Relaxed surfaces of AgIn3Sb2Te2 (P-4m2)

Miller indices refer to the conventional cell with roughly a = 4.7 Å, c = 13.0 Å. A slab's termination, or an adsorbate's site, needn't be the most stable one. Unless it was free, the lattice is the bulk crystal's, which may come from another functional.

A (001) slab (AgIn3Sb2Te2), relaxed in r2SCAN+rVV10 with the first 4 atoms held:
8
Lattice="4.5785 0 0 0 4.5785 0 0 0 25.8446" pbc="T T F"
In 2.289 2.289 10.431
Sb 0 2.289 12.062
In 0 0 13.703
Sb 2.289 0 15.343
Ag 0 0 7.45
Te 2.289 0 8.646
In 2.289 2.289 17.057
Te 0 2.289 18.64
